Relaxed structures: Pnma Cr3C(010) on C2/c Lu2SiO5(20-1)

5 cells of Cr3C(010) on 2 of Lu2SiO5(20-1), with [101] along [010]; the film is strained by +3.8% and −4.9% in the plane and +1.4% along its normal. The learned potential PET-MAD placed the film on the substrate, for up to three pairs of terminations. DFT then relaxed up to 6 Å on each side of the interface, with the rest of the substrate held and the rest of the film rigid, and the same atoms of each slab alone.

The interface (40 C, 120 Cr, 48 Lu, 120 O and 24 Si atoms), relaxed in r2SCAN+rVV10:
352
Lattice="6.5639 0 0 0 17.4338 0 0 0 48" pbc="T T F"
O 2.997 0.601 7.323
O 6.279 9.318 7.323
O 0.324 5.476 7.881
O 3.606 14.193 7.881
O 3.691 3.024 8.238
O 0.409 11.741 8.238
Lu 4.837 4.913 8.28
O 4.793 7.113 8.305
Lu 1.555 13.63 8.28
O 1.511 15.83 8.305
Si 2.693 1.709 8.419
Si 5.976 10.426 8.419
Lu 0.307 7.59 8.497
Lu 3.589 16.307 8.497
O 1.18 2.218 8.841
O 2.414 8.329 8.772
O 4.462 10.935 8.841
O 5.696 17.046 8.772
Lu 5.479 1.732 9.33
O 3.083 5.723 9.328
Si 3.546 7.3 9.318
Lu 2.197 10.449 9.33
O 6.365 14.44 9.328
Si 0.264 16.017 9.318
Lu 1.329 4.478 9.444
Lu 4.611 13.195 9.444
O 3.309 0.991 9.807
O 5.765 3.899 9.847
O 0.027 9.708 9.807
O 2.483 12.616 9.847
O 0.718 6.454 10.454
O 4 15.171 10.454
O 4.11 7.797 10.756
O 0.828 16.514 10.756
O 5.949 1.605 11.34
O 2.667 10.321 11.34
Lu 1.679 1.026 11.533
Lu 4.961 9.743 11.533
O 1.408 3.58 11.675
O 4.69 12.297 11.675
Lu 5.776 3.77 12.004
Si 0.562 6.829 12.006
Lu 2.494 12.487 12.004
Si 3.844 15.546 12.006
O 3.778 4.668 12.13
O 0.497 13.385 12.13
O 6.502 8.3 12.261
O 3.22 17.017 12.261
O 3.245 2.142 12.666
Si 2.674 3.656 12.735
O 6.132 5.783 12.748
Lu 4.1 6.755 12.73
O 6.527 10.858 12.666
Si 5.956 12.373 12.735
O 2.85 14.5 12.748
Lu 0.818 15.472 12.73
O 1.917 6.9 12.928
O 5.199 15.617 12.928
Lu 4.964 0.752 13.076
Lu 1.682 9.469 13.076
O 0.643 0.198 13.292
O 3.926 8.915 13.292
O 5.581 2.742 13.898
O 2.299 11.459 13.898
O 2.299 4.096 14.241
O 5.581 12.813 14.241
O 3.926 6.641 14.847
O 0.643 15.357 14.847
Lu 1.682 6.087 15.063
Lu 4.964 14.804 15.063
O 1.917 8.655 15.211
O 5.199 17.372 15.211
Lu 0.818 0.083 15.409
Si 5.956 3.183 15.404
Lu 4.1 8.8 15.409
Si 2.674 11.899 15.404
O 2.813 1.014 15.548
O 6.526 4.699 15.532
O 6.095 9.731 15.548
O 3.244 13.416 15.532
O 0.469 2.159 16.058
O 0.038 7.191 16.073
O 3.751 10.875 16.058
O 3.32 15.908 16.073
Lu 2.464 3.09 16.197
Si 0.608 8.707 16.201
Lu 5.746 11.806 16.197
Si 3.89 17.424 16.201
O 4.647 3.234 16.395
O 1.365 11.951 16.395
Lu 4.882 5.803 16.543
Lu 1.6 14.52 16.543
O 2.638 5.249 16.759
O 5.92 13.966 16.759
O 4.265 7.794 17.364
O 0.983 16.51 17.364
O 4.265 0.431 17.708
O 0.983 9.148 17.708
O 2.638 2.975 18.314
O 5.92 11.692 18.314
Lu 4.882 2.421 18.53
Lu 1.6 11.138 18.53
O 4.647 4.99 18.678
O 1.365 13.707 18.678
Lu 2.464 5.135 18.876
Si 3.89 8.234 18.871
Lu 5.746 13.852 18.876
Si 0.608 16.951 18.871
O 0.038 1.033 18.999
O 0.469 6.066 19.014
O 3.32 9.75 18.999
O 3.751 14.783 19.014
O 6.526 3.526 19.54
O 2.813 7.21 19.524
O 3.244 12.243 19.54
O 6.095 15.927 19.524
Si 5.956 5.042 19.668
Lu 0.818 8.141 19.663
Si 2.674 13.759 19.668
Lu 4.1 16.858 19.663
O 5.199 8.286 19.861
O 1.917 17.003 19.861
Lu 1.682 2.138 20.009
Lu 4.964 10.855 20.009
O 3.926 1.584 20.225
O 0.643 10.301 20.225
O 2.299 4.128 20.831
O 5.581 12.845 20.831
O 5.581 5.482 21.174
O 2.299 14.199 21.174
O 0.643 8.027 21.78
O 3.926 16.743 21.78
Lu 4.964 7.473 21.996
Lu 1.682 16.189 21.996
O 1.917 1.325 22.144
O 5.199 10.041 22.144
Si 2.65 4.541 22.343
Si 5.963 13.293 22.326
Lu 4.103 1.437 22.363
Lu 0.825 10.18 22.358
O 6.077 2.419 22.501
O 3.279 6.032 22.511
O 6.544 14.8 22.457
O 2.814 11.119 22.552
O 3.315 8.553 22.936
O 3.699 3.509 23.028
O 0.462 12.262 22.99
O 0.003 17.311 22.953
Si 0.596 1.378 23.13
Lu 5.684 4.492 23.127
Si 3.893 10.06 23.148
Lu 2.453 13.222 23.157
O 1.309 4.612 23.281
O 4.64 13.359 23.291
Lu 1.612 7.165 23.453
Lu 4.878 15.888 23.464
O 5.921 6.674 23.712
O 2.611 15.371 23.714
O 4.256 0.409 24.345
O 1.119 9.132 24.313
O 0.963 1.803 24.641
O 4.305 10.407 24.664
O 5.814 4.43 25.254
O 2.771 13.133 25.261
Lu 1.632 3.787 25.389
Lu 4.966 12.452 25.358
O 1.41 6.194 25.508
O 4.659 15.17 25.543
O 0.124 11.133 25.747
O 3.306 2.381 25.84
Lu 5.769 6.49 25.811
Si 0.74 9.651 25.793
Si 3.945 0.887 25.852
Lu 2.485 15.25 25.866
O 3.716 7.324 25.994
O 0.483 16.266 25.966
O 0.073 13.687 26.158
O 6.274 8.553 26.436
Si 5.991 15.155 26.479
O 2.913 17.306 26.618
Lu 0.908 0.875 26.695
Si 2.568 6.385 26.652
Lu 4.162 9.416 26.703
O 5.29 1.073 26.793
O 3.081 4.83 26.832
O 2.014 9.86 26.816
Lu 1.737 12.193 26.837
Lu 5 3.349 26.895
O 0.629 3.023 27.034
O 4.063 11.592 27.041
O 1.776 6.969 27.957
O 5.432 15.293 28.018
Cr 6.541 8.048 28.456
Cr 4.396 11.425 28.827
Cr 2.856 17.258 28.813
Cr 5.45 0.875 28.927
Cr 0.685 3.347 28.9
Cr 3.123 4.37 28.86
Cr 4.834 6.813 28.994
Cr 1.924 10.165 28.991
Cr 6.301 13.729 28.997
Cr 1.914 14.655 28.956
Cr 3.997 15.029 29.434
Cr 0.966 5.814 29.502
Cr 4.956 9.262 29.501
Cr 1.235 1.069 29.633
Cr 3.578 2.233 29.561
Cr 5.216 4.568 29.565
Cr 2.508 7.878 29.561
Cr 6.55 11.515 29.622
Cr 2.353 12.541 29.645
Cr 6.503 16.195 29.57
Cr 0.712 9.182 30.733
Cr 4.445 17.334 30.705
Cr 5.875 2.346 30.757
Cr 1.869 3.378 30.812
C 0.17 4.296 30.84
Cr 3.294 5.831 30.799
C 4.058 7.878 30.791
Cr 4.629 12.868 30.772
C 5.48 14.79 30.828
Cr 2.061 16.23 30.826
C 6.384 0.356 30.888
C 2.751 0.775 30.891
C 3.845 3.801 30.881
Cr 5.806 6.876 30.892
Cr 3.195 10.156 30.859
C 5.068 10.852 30.883
C 1.495 11.11 30.919
Cr 0.624 13.825 30.94
C 2.649 14.199 30.872
C 1.252 7.205 30.972
Cr 1.245 1.111 32.12
Cr 3.726 2.134 32.104
Cr 5.221 4.576 32.117
Cr 1.119 5.597 32.113
Cr 5.081 9.143 32.102
Cr 6.529 11.506 32.09
Cr 2.452 12.557 32.099
Cr 3.965 15.057 32.086
Cr 6.351 16.117 32.075
Cr 2.609 8.035 32.178
Cr 5.62 0.887 32.867
Cr 0.558 3.32 32.864
Cr 3.011 4.386 32.882
Cr 4.503 6.813 32.878
Cr 0.386 7.883 32.882
Cr 1.866 10.29 32.878
Cr 4.33 11.378 32.876
Cr 5.805 13.784 32.876
Cr 1.714 14.867 32.888
Cr 3.181 17.26 32.87
C 0.421 1.714 34.15
Cr 2.402 2.082 34.149
C 4.359 5.201 34.15
Cr 6.34 5.569 34.149
C 1.734 8.688 34.15
Cr 3.715 9.055 34.149
C 5.672 12.175 34.15
Cr 1.089 12.542 34.149
C 3.047 15.661 34.15
Cr 5.028 16.029 34.149
C 4.14 1.191 34.152
Cr 4.934 3.144 34.15
C 1.515 4.678 34.152
Cr 2.308 6.63 34.15
C 5.453 8.165 34.152
Cr 6.247 10.117 34.15
C 2.827 11.651 34.152
Cr 3.621 13.604 34.15
C 0.202 15.138 34.152
Cr 0.996 17.091 34.15
Cr 5.634 0.906 35.44
Cr 0.565 3.34 35.442
Cr 3.008 4.393 35.44
Cr 4.503 6.826 35.442
Cr 0.383 7.879 35.44
Cr 1.878 10.313 35.442
Cr 4.321 11.366 35.44
Cr 5.816 13.8 35.442
Cr 1.695 14.853 35.44
Cr 3.191 17.287 35.442
Cr 1.284 1.132 36.186
Cr 3.724 2.184 36.184
Cr 5.223 4.619 36.186
Cr 1.098 5.671 36.184
Cr 2.597 8.106 36.186
Cr 5.037 9.158 36.184
Cr 6.535 11.592 36.186
Cr 2.411 12.644 36.184
Cr 3.91 15.079 36.186
Cr 6.349 16.131 36.184
C 6.457 0.339 37.468
C 2.784 0.83 37.465
Cr 5.94 2.352 37.488
Cr 1.87 3.417 37.505
C 3.831 3.826 37.468
C 0.159 4.317 37.465
Cr 3.314 5.839 37.488
Cr 5.809 6.904 37.505
C 1.206 7.313 37.468
C 4.097 7.803 37.465
Cr 0.689 9.326 37.488
Cr 3.183 10.391 37.505
C 5.144 10.799 37.468
C 1.471 11.29 37.465
Cr 4.627 12.812 37.488
Cr 0.558 13.877 37.505
C 2.518 14.286 37.468
C 5.41 14.777 37.465
Cr 2.002 16.299 37.488
Cr 4.496 17.364 37.505
Cr 1.284 1.127 38.716
Cr 3.732 2.19 38.733
Cr 5.222 4.614 38.716
Cr 1.106 5.677 38.733
Cr 2.597 8.101 38.716
Cr 5.044 9.164 38.733
Cr 6.535 11.588 38.716
Cr 2.419 12.651 38.733
Cr 3.909 15.074 38.716
Cr 6.357 16.137 38.733
Cr 5.62 0.919 39.587
Cr 0.494 3.351 39.611
Cr 2.994 4.406 39.587
Cr 4.433 6.838 39.611
Cr 0.368 7.893 39.587
Cr 1.807 10.325 39.611
Cr 4.307 11.379 39.587
Cr 5.746 13.812 39.611
Cr 1.681 14.866 39.587
Cr 3.12 17.299 39.611
C 4.068 1.325 40.611
C 0.541 1.627 40.606
C 1.443 4.812 40.611
C 4.479 5.114 40.606
C 5.381 8.299 40.611
C 1.854 8.601 40.606
C 2.755 11.785 40.611
C 5.792 12.088 40.606
C 0.13 15.272 40.611
C 3.167 15.574 40.606
Cr 2.404 2.224 40.658
Cr 4.952 3.182 40.665
Cr 6.342 5.71 40.658
Cr 2.326 6.669 40.665
Cr 3.717 9.197 40.658
Cr 6.264 10.155 40.665
Cr 1.091 12.684 40.658
Cr 3.639 13.642 40.665
Cr 5.03 16.171 40.658
Cr 1.013 17.129 40.665

The strained slab of Pnma Cr3C(010) alone (40 C and 120 Cr atoms), relaxed in r2SCAN+rVV10:
160
Lattice="6.5639 0 0 0 17.4338 0 0 0 25.6" pbc="T T F"
Cr 5.582 1.042 6.941
Cr 0.701 3.161 6.937
Cr 2.956 4.529 6.941
Cr 4.639 6.648 6.937
Cr 0.33 8.016 6.941
Cr 2.014 10.135 6.937
Cr 4.269 11.502 6.941
Cr 5.952 13.621 6.937
Cr 1.643 14.989 6.941
Cr 3.327 17.108 6.937
Cr 1.281 1.015 7.543
Cr 3.649 2.147 7.539
Cr 5.219 4.501 7.543
Cr 1.024 5.634 7.539
Cr 2.594 7.988 7.543
Cr 4.962 9.12 7.539
Cr 6.532 11.475 7.543
Cr 2.336 12.607 7.539
Cr 3.907 14.962 7.543
Cr 6.275 16.094 7.539
Cr 5.921 2.294 8.744
Cr 1.835 3.353 8.749
Cr 3.296 5.781 8.744
Cr 5.774 6.84 8.749
Cr 0.67 9.267 8.744
Cr 3.148 10.327 8.749
Cr 4.608 12.754 8.744
Cr 0.523 13.814 8.749
Cr 1.983 16.241 8.744
Cr 4.461 17.3 8.749
C 6.458 0.26 8.826
C 3.832 3.747 8.826
C 1.207 7.234 8.826
C 5.145 10.721 8.826
C 2.52 14.207 8.826
C 2.753 0.802 8.861
C 0.128 4.288 8.861
C 4.066 7.775 8.861
C 1.44 11.262 8.861
C 5.379 14.749 8.861
Cr 1.24 1.079 10.079
Cr 3.706 2.137 10.087
Cr 5.178 4.566 10.079
Cr 1.081 5.623 10.087
Cr 2.553 8.053 10.079
Cr 5.019 9.11 10.087
Cr 6.491 11.539 10.079
Cr 2.393 12.597 10.087
Cr 3.865 15.026 10.079
Cr 6.332 16.084 10.087
Cr 0.527 3.315 10.84
Cr 4.465 6.802 10.84
Cr 1.839 10.288 10.84
Cr 5.778 13.775 10.84
Cr 3.152 17.262 10.84
Cr 5.604 0.897 10.853
Cr 2.978 4.384 10.853
Cr 0.353 7.87 10.853
Cr 4.291 11.357 10.853
Cr 1.665 14.844 10.853
C 4.107 1.186 12.121
C 0.388 1.709 12.119
Cr 2.369 2.076 12.118
Cr 4.9 3.138 12.12
C 1.481 4.672 12.121
C 4.326 5.196 12.119
Cr 6.307 5.563 12.118
Cr 2.275 6.625 12.12
C 5.42 8.159 12.121
C 1.7 8.682 12.119
Cr 3.682 9.05 12.118
Cr 6.213 10.112 12.12
C 2.794 11.646 12.121
C 5.639 12.169 12.119
Cr 1.056 12.537 12.118
Cr 3.588 13.598 12.12
C 0.168 15.133 12.121
C 3.013 15.656 12.119
Cr 4.994 16.023 12.118
Cr 0.962 17.085 12.12
Cr 5.6 0.9 13.41
Cr 0.532 3.334 13.411
Cr 2.975 4.387 13.41
Cr 4.47 6.821 13.411
Cr 0.349 7.874 13.41
Cr 1.844 10.308 13.411
Cr 4.288 11.361 13.41
Cr 5.783 13.794 13.411
Cr 1.662 14.847 13.41
Cr 3.157 17.281 13.411
Cr 1.251 1.127 14.156
Cr 3.69 2.179 14.154
Cr 5.189 4.613 14.156
Cr 1.065 5.665 14.154
Cr 2.564 8.1 14.156
Cr 5.003 9.152 14.154
Cr 6.502 11.587 14.156
Cr 2.378 12.639 14.154
Cr 3.876 15.074 14.156
Cr 6.316 16.126 14.154
C 6.423 0.334 15.438
C 2.751 0.824 15.435
C 3.798 3.82 15.438
C 0.125 4.311 15.435
C 1.172 7.307 15.438
C 4.064 7.798 15.435
C 5.111 10.794 15.438
C 1.438 11.285 15.435
C 2.485 14.281 15.438
C 5.376 14.771 15.435
Cr 5.906 2.347 15.458
Cr 1.837 3.412 15.475
Cr 3.281 5.833 15.458
Cr 5.775 6.898 15.475
Cr 0.655 9.32 15.458
Cr 3.15 10.385 15.475
Cr 4.594 12.807 15.458
Cr 0.524 13.872 15.475
Cr 1.968 16.294 15.458
Cr 4.463 17.359 15.475
Cr 1.25 1.122 16.685
Cr 3.698 2.185 16.702
Cr 5.189 4.609 16.685
Cr 1.073 5.672 16.702
Cr 2.563 8.095 16.685
Cr 5.011 9.158 16.702
Cr 6.502 11.582 16.685
Cr 2.385 12.645 16.702
Cr 3.876 15.069 16.685
Cr 6.324 16.132 16.702
Cr 5.586 0.914 17.556
Cr 0.461 3.346 17.58
Cr 2.961 4.4 17.556
Cr 4.399 6.833 17.58
Cr 0.335 7.887 17.556
Cr 1.774 10.319 17.58
Cr 4.273 11.374 17.556
Cr 5.712 13.806 17.58
Cr 1.648 14.861 17.556
Cr 3.087 17.293 17.58
C 4.035 1.32 18.581
C 0.507 1.622 18.576
Cr 2.371 2.218 18.627
Cr 4.918 3.176 18.635
C 1.409 4.806 18.581
C 4.446 5.109 18.576
Cr 6.309 5.705 18.627
Cr 2.293 6.663 18.635
C 5.348 8.293 18.581
C 1.82 8.595 18.576
Cr 3.684 9.191 18.627
Cr 6.231 10.15 18.635
C 2.722 11.78 18.581
C 5.759 12.082 18.576
Cr 1.058 12.678 18.627
Cr 3.605 13.637 18.635
C 0.097 15.267 18.581
C 3.133 15.569 18.576
Cr 4.996 16.165 18.627
Cr 0.98 17.123 18.635

The interface (40 C, 120 Cr, 48 Lu, 120 O and 24 Si atoms), relaxed in r2SCAN+rVV10:
352
Lattice="6.5639 0 0 0 17.4338 0 0 0 48" pbc="T T F"
O 2.997 0.601 7.186
O 6.279 9.318 7.186
O 0.324 5.476 7.744
O 3.606 14.193 7.744
O 3.691 3.024 8.102
Lu 4.837 4.913 8.143
O 0.409 11.741 8.102
Lu 1.555 13.63 8.143
O 4.793 7.113 8.168
O 1.511 15.83 8.168
Si 2.693 1.709 8.282
Si 5.976 10.426 8.282
Lu 0.307 7.59 8.36
Lu 3.589 16.307 8.36
O 2.414 8.329 8.636
O 5.696 17.046 8.636
O 1.18 2.218 8.705
O 4.462 10.935 8.705
Lu 5.479 1.732 9.193
O 3.083 5.723 9.192
Si 3.546 7.3 9.182
Lu 2.197 10.449 9.193
O 6.365 14.44 9.192
Si 0.264 16.017 9.182
Lu 1.329 4.478 9.307
Lu 4.611 13.195 9.307
O 3.309 0.991 9.67
O 5.765 3.899 9.71
O 0.027 9.708 9.67
O 2.483 12.616 9.71
O 0.718 6.454 10.317
O 4 15.171 10.317
O 4.11 7.797 10.62
O 0.828 16.514 10.62
O 5.949 1.605 11.204
O 2.667 10.321 11.204
Lu 1.679 1.026 11.396
Lu 4.961 9.743 11.396
O 1.408 3.58 11.539
O 4.69 12.297 11.539
Lu 5.776 3.77 11.867
Si 0.562 6.829 11.87
Lu 2.494 12.487 11.867
Si 3.844 15.546 11.87
O 3.778 4.668 11.993
O 0.497 13.385 11.993
O 6.502 8.3 12.124
O 3.22 17.017 12.124
O 3.245 2.142 12.529
O 6.527 10.858 12.529
Si 2.674 3.656 12.598
O 6.132 5.783 12.611
Lu 4.1 6.755 12.593
Si 5.956 12.373 12.598
O 2.85 14.5 12.611
Lu 0.818 15.472 12.593
O 1.917 6.9 12.791
O 5.199 15.617 12.791
Lu 4.964 0.752 12.94
Lu 1.682 9.469 12.94
O 0.643 0.198 13.156
O 3.926 8.915 13.156
O 5.581 2.742 13.761
O 2.299 11.459 13.761
O 2.299 4.096 14.105
O 5.581 12.813 14.105
O 3.926 6.641 14.71
O 0.643 15.357 14.71
Lu 1.682 6.087 14.927
Lu 4.964 14.804 14.927
O 1.917 8.655 15.075
O 5.199 17.372 15.075
Lu 0.818 0.083 15.273
Si 5.956 3.183 15.268
Lu 4.1 8.8 15.273
Si 2.674 11.899 15.268
O 2.813 1.014 15.411
O 6.526 4.699 15.396
O 6.095 9.731 15.411
O 3.244 13.416 15.396
O 0.469 2.159 15.921
O 0.038 7.191 15.937
O 3.751 10.875 15.921
O 3.32 15.908 15.937
Lu 2.464 3.09 16.06
Si 0.608 8.707 16.065
Lu 5.746 11.806 16.06
Si 3.89 17.424 16.065
O 4.647 3.234 16.258
O 1.365 11.951 16.258
Lu 4.882 5.803 16.406
Lu 1.6 14.52 16.406
O 2.638 5.249 16.622
O 5.92 13.966 16.622
O 4.265 7.794 17.228
O 0.983 16.51 17.228
O 4.265 0.431 17.571
O 0.983 9.148 17.571
O 2.638 2.975 18.177
O 5.92 11.692 18.177
Lu 4.882 2.421 18.393
Lu 1.6 11.138 18.393
O 4.647 4.99 18.541
O 1.365 13.707 18.541
Lu 2.464 5.135 18.739
Si 3.89 8.234 18.734
Lu 5.746 13.852 18.739
Si 0.608 16.951 18.734
O 0.038 1.033 18.862
O 0.469 6.066 18.878
O 3.32 9.75 18.862
O 3.751 14.783 18.878
O 6.526 3.526 19.403
O 2.813 7.21 19.388
O 3.244 12.243 19.403
O 6.095 15.927 19.388
Si 5.956 5.042 19.531
Lu 0.818 8.141 19.526
Si 2.674 13.759 19.531
Lu 4.1 16.858 19.526
O 5.199 8.286 19.725
O 1.917 17.003 19.725
Lu 1.682 2.138 19.873
Lu 4.964 10.855 19.873
O 3.926 1.584 20.089
O 0.643 10.301 20.089
O 2.299 4.128 20.694
O 5.581 12.845 20.694
O 5.581 5.482 21.038
O 2.299 14.199 21.038
O 0.643 8.027 21.644
O 3.926 16.743 21.644
Lu 4.964 7.473 21.86
Lu 1.682 16.189 21.86
O 1.917 1.325 22.008
O 5.199 10.041 22.008
Lu 4.124 1.444 22.218
Si 2.69 4.567 22.195
Lu 0.828 10.159 22.208
Si 5.942 13.259 22.204
O 3.263 6.083 22.325
O 2.804 11.153 22.334
O 6.105 2.42 22.448
O 0.017 14.743 22.368
O 6.533 17.3 22.705
O 3.772 3.536 22.818
O 3.259 8.613 22.793
O 0.428 12.221 22.876
Si 0.608 1.332 23.007
Lu 5.742 4.502 23.019
Si 3.871 10.107 22.977
Lu 2.399 13.213 22.966
O 1.381 4.629 23.188
O 4.611 13.354 23.168
Lu 1.603 7.177 23.323
Lu 4.923 15.882 23.328
O 2.687 15.368 23.521
O 5.931 6.649 23.571
O 4.286 0.361 24.221
O 0.89 9.136 24.183
O 0.99 1.588 24.547
O 4.199 10.538 24.496
O 6.104 4.425 25.143
O 2.495 13.172 25.107
Lu 1.647 3.685 25.276
Lu 4.816 12.559 25.267
O 0.427 15.981 25.356
O 1.408 6.545 25.5
O 4.625 15.001 25.484
O 3.347 2.427 25.576
O 3.828 7.61 25.632
Lu 2.466 15.257 25.592
Si 3.852 0.91 25.67
O 3.489 5.01 25.709
Lu 5.81 6.544 25.694
Si 0.564 9.639 25.672
O 6.485 11.132 25.701
Si 2.871 6.433 26.183
Si 5.983 15.195 26.376
O 2.839 17.289 26.415
O 6.12 8.634 26.483
Lu 4.085 9.603 26.523
Lu 0.669 0.538 26.609
Lu 4.974 3.481 26.634
O 1.914 9.817 26.589
O 6.337 13.594 26.629
O 5.114 1.156 26.697
Lu 1.583 12.133 26.738
O 0.63 2.673 26.831
O 3.768 11.741 26.845
O 5.968 16.217 27.637
O 2.912 6.471 27.811
Cr 2.832 16.642 28.508
Cr 1.072 2.945 28.592
Cr 6.115 8.477 28.583
Cr 1.865 9.625 28.64
Cr 4.829 1.383 28.655
Cr 3.696 11.913 28.683
Cr 6.204 13.11 28.688
Cr 0.981 15.47 28.729
Cr 2.31 4.918 28.823
Cr 4.678 5.875 28.795
Cr 3.19 2.624 29.645
Cr 2.913 7.464 29.577
Cr 1.783 13.168 29.644
Cr 1.578 0.464 29.663
C 6.41 1.54 29.706
Cr 5.554 3.769 29.677
Cr 0.222 6.299 29.712
Cr 4.383 9.803 29.697
Cr 0.334 10.839 29.671
Cr 5.582 16.758 29.698
C 1.109 8.221 29.806
C 3.606 0.604 29.93
C 4.864 7.701 29.893
C 2.332 11.147 29.921
C 5.173 11.82 29.891
Cr 4.228 14.028 29.851
C 6.085 14.705 29.926
C 2.562 15.029 29.884
C 0.807 4.369 29.973
C 3.78 4.515 30.003
Cr 0.979 15.53 31.045
Cr 0.834 2.619 31.085
Cr 2.254 5.121 31.136
Cr 4.698 6.052 31.122
Cr 6.223 8.5 31.132
Cr 2.11 9.53 31.116
Cr 3.448 16.441 31.053
Cr 4.98 1.458 31.179
Cr 3.658 11.977 31.208
Cr 6.164 13.051 31.173
Cr 0.291 0.257 31.791
Cr 2.733 1.348 31.811
Cr 4.203 3.734 31.841
Cr 1.591 7.24 31.779
Cr 4.029 8.322 31.808
Cr 5.551 10.725 31.803
Cr 1.436 11.785 31.846
Cr 2.853 14.189 31.847
Cr 5.348 15.281 31.823
Cr 0.072 4.806 31.866
Cr 4.648 0.073 33.13
C 1.235 1.584 33.114
C 4.097 2.11 33.134
Cr 6.087 2.526 33.114
Cr 2.013 3.592 33.118
C 5.121 5.109 33.149
C 1.443 5.628 33.135
Cr 3.425 6.086 33.149
Cr 5.957 7.066 33.129
C 2.525 8.556 33.128
C 5.395 9.102 33.124
Cr 0.822 9.535 33.128
Cr 3.351 10.523 33.149
C 6.476 12.065 33.146
Cr 4.775 13.041 33.137
Cr 0.7 14.064 33.136
C 3.827 15.542 33.118
C 0.149 16.079 33.119
Cr 2.134 16.545 33.102
C 2.797 12.565 33.151
Cr 0.276 0.267 34.411
Cr 2.719 1.32 34.409
Cr 4.215 3.754 34.411
Cr 0.094 4.807 34.409
Cr 1.589 7.24 34.411
Cr 4.032 8.293 34.409
Cr 5.527 10.727 34.411
Cr 1.407 11.78 34.409
Cr 2.902 14.214 34.411
Cr 5.345 15.267 34.409
Cr 4.934 1.546 35.156
Cr 0.809 2.598 35.154
Cr 2.308 5.033 35.156
Cr 4.748 6.085 35.154
Cr 6.246 8.52 35.156
Cr 2.122 9.572 35.154
Cr 3.621 12.006 35.156
Cr 6.061 13.058 35.154
Cr 0.995 15.493 35.156
Cr 3.435 16.545 35.154
Cr 1.593 0.336 36.431
C 3.571 0.745 36.449
Cr 3.002 2.787 36.429
Cr 5.532 3.823 36.431
C 0.946 4.232 36.449
Cr 0.377 6.274 36.429
Cr 2.906 7.309 36.431
C 4.884 7.719 36.449
Cr 4.315 9.76 36.429
Cr 0.28 10.796 36.431
C 2.258 11.206 36.449
Cr 1.69 13.247 36.429
Cr 4.219 14.283 36.431
C 6.197 14.692 36.449
Cr 5.628 16.734 36.429
C 6.427 1.276 36.456
C 3.802 4.762 36.456
C 1.176 8.249 36.456
C 5.114 11.736 36.456
C 2.489 15.223 36.456
Cr 4.908 1.576 37.739
Cr 0.846 2.586 37.725
Cr 2.283 5.063 37.739
Cr 4.785 6.072 37.725
Cr 6.221 8.55 37.739
Cr 2.159 9.559 37.725
Cr 3.595 12.036 37.739
Cr 6.098 13.046 37.725
Cr 0.97 15.523 37.739
Cr 3.472 16.533 37.725
Cr 0.237 0.31 38.48
Cr 2.715 1.272 38.479
Cr 4.175 3.797 38.48
Cr 0.089 4.759 38.479
Cr 1.549 7.284 38.48
Cr 4.027 8.245 38.479
Cr 5.488 10.771 38.48
Cr 1.402 11.732 38.479
Cr 2.862 14.257 38.48
Cr 5.34 15.219 38.479
C 1.2 1.745 39.683
C 4.072 2.135 39.72
C 5.138 5.232 39.683
C 1.447 5.622 39.72
C 2.513 8.719 39.683
C 5.385 9.109 39.72
C 6.451 12.205 39.683
C 2.759 12.595 39.72
C 3.826 15.692 39.683
C 0.134 16.082 39.72
Cr 4.637 0.117 39.836
Cr 6.014 2.539 39.842
Cr 2.011 3.603 39.836
Cr 3.388 6.026 39.842
Cr 5.949 7.09 39.836
Cr 0.763 9.512 39.842
Cr 3.324 10.577 39.836
Cr 4.701 12.999 39.842
Cr 0.698 14.064 39.836
Cr 2.076 16.486 39.842
Cr 0.211 0.382 40.77
Cr 2.684 1.172 40.771
Cr 4.149 3.869 40.77
Cr 0.059 4.659 40.771
Cr 1.524 7.356 40.77
Cr 3.997 8.145 40.771
Cr 5.462 10.842 40.77
Cr 1.371 11.632 40.771
Cr 2.836 14.329 40.77
Cr 5.31 15.119 40.771
